Relaxed crystal structures

Bi2(TeO3)3 (P63/m), relaxed in r2SCAN:
{"group": "P6_3/m", "cell": {"a": 8.192, "c": 9.365}, "sites": [["Bi", "4f", "1/3", "2/3", 0.0475], ["Te", "6h", 0.756, 0.7045, 0.25], ["O", "6h", 0.5827, 0.7893, 0.25], ["O", "12i", 0.6523, 0.5451, 0.094]]}

Ba3W2O9 (P63/mmc), relaxed in r2SCAN:
{"group": "P6_3/mmc", "cell": {"a": 5.857, "c": 13.979}, "sites": [["Ba", "2d", "2/3", "1/3", 0.25], ["Ba", "4f", "1/3", "2/3", 0.0749], ["W", "4e", 0, 0, 0.1457], ["O", "6h", 0.1454, 0.2908, 0.25], ["O", "12k", 0.8395, 0.679, 0.0884]]}

Ba3Mo2O9 (P63/mmc), relaxed in r2SCAN:
{"group": "P6_3/mmc", "cell": {"a": 5.847, "c": 13.865}, "sites": [["Ba", "2d", "2/3", "1/3", 0.25], ["Ba", "4f", "1/3", "2/3", 0.0807], ["Mo", "4e", 0, 0, 0.1445], ["O", "6h", 0.1467, 0.2934, 0.25], ["O", "12k", 0.8397, 0.6794, 0.0884]]}

Ra3W2O9 (P63/mmc), relaxed in r2SCAN:
{"group": "P6_3/mmc", "cell": {"a": 5.991, "c": 14.185}, "sites": [["Ra", "2d", "2/3", "1/3", 0.25], ["Ra", "4f", "1/3", "2/3", 0.0763], ["W", "4e", 0, 0, 0.1467], ["O", "6h", 0.1421, 0.2842, 0.25], ["O", "12k", 0.8431, 0.6862, 0.0899]]}
